Relaxed structures: I41/a CaWO4(001) on Fm-3m CaTe(100)

4 cells of CaWO4(001) on 5 of CaTe(100), with [010] along [01-3]; the film is strained by −3.7% and −3.7% in the plane and +3.1% along its normal. The learned potential PET-MAD placed the film on the substrate, for up to three pairs of terminations. DFT then relaxed up to 6 Å on each side of the interface, with the rest of the substrate held and the rest of the film rigid, and the same atoms of each slab alone.

The interface (58 Ca, 112 O, 30 Te and 28 W atoms), relaxed in r2SCAN+rVV10:
228
Lattice="4.497 8.994 0 -8.994 4.497 0 0 0 51.2" pbc="T T F"
Te -8.991 4.496 6.703
Te -4.494 4.496 6.703
Te 0.003 4.496 6.703
Te -4.494 8.993 6.703
Te 0.003 8.993 6.703
Ca -2.244 2.248 6.868
Ca -6.741 6.745 6.868
Ca -2.244 6.745 6.868
Ca 2.253 6.745 6.868
Ca -2.244 11.242 6.868
Ca -8.987 4.5 9.908
Ca -4.49 4.5 9.908
Ca 0.007 4.5 9.908
Ca -4.49 8.997 9.908
Ca 0.007 8.997 9.908
Te -2.246 2.25 9.96
Te -6.743 6.747 9.96
Te -2.246 6.747 9.96
Te 2.251 6.747 9.96
Te -2.246 11.244 9.96
Te 0 0 13.114
Ca -2.248 2.248 13.114
Te -4.497 4.497 13.114
Te 0 4.497 13.114
Ca -6.745 6.745 13.114
Ca -2.248 6.745 13.114
Ca 2.248 6.745 13.114
Te -4.497 8.994 13.114
Te 0 8.994 13.114
Ca -2.248 11.242 13.114
Ca 0 0 16.294
Te -2.248 2.248 16.294
Ca -4.497 4.497 16.294
Ca 0 4.497 16.294
Te -6.745 6.745 16.294
Te -2.248 6.745 16.294
Te 2.248 6.745 16.294
Ca -4.497 8.994 16.294
Ca 0 8.994 16.294
Te -2.248 11.242 16.294
Te -0.024 0.026 19.431
Te -4.466 8.97 19.431
Ca -2.295 2.259 19.451
Te 0.008 4.45 19.489
Te -4.496 4.546 19.488
Ca -6.741 6.747 19.527
Ca -2.194 6.738 19.451
Ca 2.245 6.711 19.463
Te 0.004 8.995 19.487
Ca -2.237 11.28 19.462
Ca -4.279 9.037 22.532
Ca 4.296 8.956 22.532
Te -2.379 2.249 22.611
Te 2.315 6.514 22.588
Te -2.103 6.749 22.611
Te -2.3 11.478 22.586
Ca 0.025 4.399 22.708
Ca -4.506 4.598 22.706
Ca 0.009 8.995 22.73
Te -6.737 6.747 22.961
O 1.048 8.313 24.892
O 3.991 8.622 24.867
O -3.967 9.369 24.866
O -1.024 9.682 24.886
O 0.59 4.345 25.101
O -5.061 4.653 25.099
O -1.773 3.076 25.491
O -2.693 5.913 25.492
Ca -7.415 4.556 25.746
Ca -6.049 8.936 25.746
W 2.539 8.194 25.841
W -2.512 9.796 25.838
Ca -3.774 2.091 25.909
Ca -0.694 6.9 25.911
W -0.345 3.486 26.385
W -4.123 5.507 26.384
O 2.453 6.56 26.571
O -2.425 11.429 26.571
O 0.556 1.949 26.804
O -5.021 7.047 26.805
O -2.166 8.476 26.989
O 2.196 9.513 26.994
O -3.878 3.938 27.359
O -0.589 5.055 27.361
O -4.367 9.771 27.697
O -4.595 12.715 27.697
O 1.931 3.894 27.77
O -6.395 5.101 27.769
O 0.243 7.575 27.957
O -0.213 10.413 27.957
O -1.631 2.969 28.103
O -2.835 6.026 28.103
W -6.729 6.746 28.51
W -4.481 11.243 28.698
Ca -1.05 1.014 28.936
W -2.232 4.498 28.907
Ca -3.415 7.981 28.935
Ca -5.537 3.361 28.963
Ca 1.072 5.634 28.964
W 0.016 8.995 28.995
O 0.903 2.051 29.632
O -5.367 6.943 29.633
O 3.048 6.63 29.704
O -3.016 11.36 29.705
O -3.61 4.212 30.01
O -0.855 4.783 30.011
O -1.477 8.797 29.953
O 1.508 9.192 29.954
O -1.888 2.439 30.823
O 1.92 4.308 30.824
O -6.386 4.687 30.823
O -2.577 6.556 30.824
O 0.36 6.936 30.823
O 4.168 8.805 30.824
O -4.137 9.184 30.823
O -0.329 11.053 30.824
W -3.356 2.248 31.819
Ca 0.016 3.372 31.818
W -7.853 4.496 31.819
Ca -4.481 5.62 31.818
W -1.108 6.745 31.819
Ca 2.265 7.869 31.818
W -5.605 8.993 31.819
Ca -2.232 10.117 31.818
O -3.546 3.717 32.813
O -0.916 5.275 32.814
O -8.043 5.966 32.813
O -5.413 7.524 32.814
O -1.298 8.214 32.813
O 1.333 9.772 32.814
O -5.795 10.463 32.813
O -3.164 12.021 32.814
O -1.296 2.593 33.725
O 1.334 4.151 33.723
O -5.793 4.842 33.725
O -3.163 6.4 33.723
O 0.953 7.09 33.725
O 3.582 8.648 33.723
O -3.544 9.339 33.725
O -0.915 10.897 33.723
W -1.109 1.123 34.719
W -5.605 3.372 34.719
Ca -2.233 4.496 34.719
W 1.14 5.62 34.719
Ca -6.73 6.744 34.719
W -3.357 7.869 34.719
Ca 0.016 8.993 34.719
Ca -4.481 11.241 34.719
O 0.36 1.314 35.715
O -4.137 3.562 35.715
O -0.33 5.432 35.714
O 2.608 5.811 35.715
O -4.827 7.681 35.714
O -1.889 8.059 35.715
O 1.919 9.929 35.714
O -2.578 12.178 35.714
O -1.453 3.183 36.625
O 1.484 3.563 36.625
O -5.95 5.432 36.625
O -3.013 5.812 36.625
O 0.796 7.68 36.625
O 3.733 8.06 36.625
O -3.702 9.929 36.625
O -0.764 10.309 36.625
Ca -3.357 2.248 37.62
W 0.016 3.372 37.621
Ca -7.854 4.496 37.62
W -4.481 5.62 37.621
Ca -1.108 6.745 37.62
W 2.265 7.869 37.621
Ca -5.605 8.993 37.62
W -2.232 10.117 37.621
O 0.209 1.903 38.615
O -4.288 4.151 38.615
O -0.173 4.841 38.615
O 2.457 6.4 38.615
O -4.67 7.09 38.615
O -2.04 8.648 38.615
O 2.075 9.338 38.615
O -2.422 11.587 38.615
O -2.056 3.022 39.551
O -6.553 5.271 39.551
O -2.406 5.971 39.551
O 0.192 7.519 39.551
O -6.903 8.22 39.551
O -4.305 9.768 39.551
O -0.158 10.468 39.551
O -4.655 12.717 39.551
W -2.235 4.496 40.533
W -6.732 6.745 40.533
W 0.014 8.993 40.533
W -4.483 11.242 40.533
Ca -1.11 1.123 40.554
Ca -5.607 3.372 40.554
Ca 1.138 5.62 40.554
Ca -3.359 7.869 40.554
O 0.79 2.053 41.515
O -3.707 4.301 41.515
O -0.762 4.69 41.514
O 3.038 6.55 41.515
O -5.259 6.939 41.514
O -1.459 8.798 41.515
O 1.486 9.187 41.514
O -3.011 11.436 41.514
O -1.838 2.453 42.485
O 1.866 4.291 42.479
O -6.335 4.702 42.485
O -2.631 6.54 42.479
O 0.411 6.95 42.485
O 4.114 8.788 42.479
O -4.086 9.198 42.485
O -0.383 11.037 42.479
W -3.361 2.248 43.42
Ca 0.013 3.373 43.406
W -7.858 4.497 43.42
Ca -4.484 5.621 43.406
W -1.112 6.745 43.42
Ca 2.261 7.87 43.406
W -5.609 8.994 43.42
Ca -2.236 10.118 43.406
O -3.611 3.679 44.419
O -0.867 5.313 44.418
O -8.108 5.928 44.419
O -5.364 7.561 44.418
O -1.363 8.177 44.419
O 1.382 9.81 44.418
O -5.86 10.425 44.419
O -3.115 12.058 44.418

The strained slab of I41/a CaWO4(001) alone (28 Ca, 112 O and 28 W atoms), relaxed in r2SCAN+rVV10:
168
Lattice="4.497 8.994 0 -8.994 4.497 0 0 0 33.6" pbc="T T F"
O -1.399 3.127 7.132
O 1.436 3.638 7.131
O -5.9 5.372 7.133
O -3.066 5.884 7.13
O 0.845 7.622 7.133
O 3.679 8.134 7.131
O -3.648 9.873 7.132
O -0.813 10.385 7.131
Ca -3.352 2.252 8.131
W 0.02 3.378 8.148
Ca -7.853 4.498 8.131
W -4.481 5.625 8.148
Ca -1.107 6.746 8.131
W 2.264 7.874 8.148
Ca -5.6 8.997 8.131
W -2.229 10.124 8.148
O 0.242 1.85 9.076
O -4.256 4.098 9.077
O -0.206 4.901 9.085
O 2.49 6.346 9.076
O -4.703 7.149 9.084
O -2.007 8.595 9.075
O 2.042 9.397 9.085
O -2.455 11.646 9.086
O -2.018 3.023 10.007
O -6.514 5.271 10.006
O -2.441 5.977 10.005
O 0.231 7.52 10.006
O -6.938 8.225 10.005
O -4.266 9.768 10.007
O -0.193 10.474 10.004
O -4.69 12.722 10.005
Ca -1.101 1.128 10.991
Ca -5.597 3.377 10.991
W -2.224 4.501 10.986
Ca 1.148 5.625 10.991
W -6.721 6.75 10.985
Ca -3.349 7.873 10.991
W 0.024 8.998 10.985
W -4.473 11.246 10.986
O 0.806 2.07 11.978
O -3.691 4.319 11.979
O -0.757 4.684 11.979
O 3.055 6.567 11.979
O -5.254 6.932 11.978
O -1.442 8.816 11.978
O 1.491 9.181 11.978
O -3.006 11.429 11.979
O -1.879 2.443 12.905
O 1.93 4.311 12.905
O -6.376 4.691 12.905
O -2.567 6.56 12.905
O 0.37 6.94 12.905
O 4.178 8.808 12.905
O -4.127 9.188 12.905
O -0.319 11.057 12.905
W -3.347 2.251 13.9
Ca 0.026 3.376 13.9
W -7.844 4.5 13.9
Ca -4.471 5.624 13.9
W -1.098 6.748 13.9
Ca 2.274 7.873 13.9
W -5.595 8.997 13.9
Ca -2.223 10.121 13.9
O -3.536 3.721 14.895
O -0.906 5.279 14.895
O -8.033 5.969 14.895
O -5.403 7.528 14.895
O -1.288 8.218 14.895
O 1.343 9.776 14.895
O -5.785 10.466 14.895
O -3.154 12.025 14.895
O -1.286 2.597 15.806
O 1.344 4.155 15.805
O -5.783 4.846 15.806
O -3.153 6.404 15.805
O 0.963 7.094 15.806
O 3.592 8.652 15.805
O -3.534 9.342 15.806
O -0.905 10.9 15.805
W -1.099 1.127 16.8
W -5.596 3.375 16.8
Ca -2.223 4.5 16.801
W 1.15 5.624 16.8
Ca -6.72 6.748 16.801
W -3.347 7.872 16.8
Ca 0.026 8.996 16.801
Ca -4.471 11.245 16.801
O 0.37 1.317 17.796
O -4.127 3.566 17.796
O -0.32 5.436 17.795
O 2.618 5.814 17.796
O -4.817 7.684 17.795
O -1.879 8.063 17.796
O 1.929 9.933 17.795
O -2.568 12.181 17.795
O -1.443 3.187 18.707
O 1.494 3.567 18.706
O -5.94 5.436 18.707
O -3.003 5.815 18.706
O 0.805 7.684 18.707
O 3.743 8.064 18.706
O -3.692 9.932 18.707
O -0.754 10.312 18.706
Ca -3.347 2.251 19.701
W 0.026 3.376 19.702
Ca -7.844 4.5 19.701
W -4.471 5.624 19.702
Ca -1.098 6.748 19.701
W 2.275 7.873 19.702
Ca -5.595 8.997 19.701
W -2.222 10.121 19.702
O 0.218 1.906 20.697
O -4.279 4.155 20.697
O -0.164 4.845 20.697
O 2.467 6.403 20.697
O -4.66 7.094 20.697
O -2.03 8.652 20.697
O 2.085 9.342 20.697
O -2.412 11.591 20.697
O -2.046 3.026 21.633
O -6.543 5.274 21.633
O -2.396 5.975 21.633
O 0.202 7.523 21.633
O -6.894 8.223 21.633
O -4.295 9.771 21.633
O -0.148 10.472 21.633
O -4.645 12.72 21.633
Ca -1.101 1.127 22.635
Ca -5.598 3.376 22.635
W -2.225 4.5 22.614
Ca 1.148 5.624 22.635
W -6.722 6.748 22.614
Ca -3.349 7.873 22.635
W 0.024 8.997 22.614
W -4.473 11.245 22.614
O 0.8 2.056 23.597
O -3.697 4.305 23.597
O -0.752 4.694 23.595
O 3.048 6.553 23.597
O -5.249 6.942 23.595
O -1.449 8.802 23.597
O 1.496 9.191 23.595
O -3.001 11.44 23.595
O -1.828 2.457 24.566
O 1.876 4.295 24.56
O -6.325 4.705 24.566
O -2.622 6.543 24.56
O 0.42 6.954 24.566
O 4.124 8.792 24.56
O -4.077 9.202 24.566
O -0.373 11.04 24.56
W -3.351 2.252 25.501
Ca 0.022 3.377 25.487
W -7.848 4.501 25.501
Ca -4.475 5.625 25.487
W -1.102 6.749 25.501
Ca 2.271 7.874 25.487
W -5.599 8.998 25.501
Ca -2.226 10.122 25.487
O -3.601 3.683 26.501
O -0.857 5.316 26.5
O -8.098 5.932 26.501
O -5.354 7.565 26.5
O -1.353 8.18 26.501
O 1.392 9.813 26.5
O -5.85 10.429 26.501
O -3.105 12.062 26.5
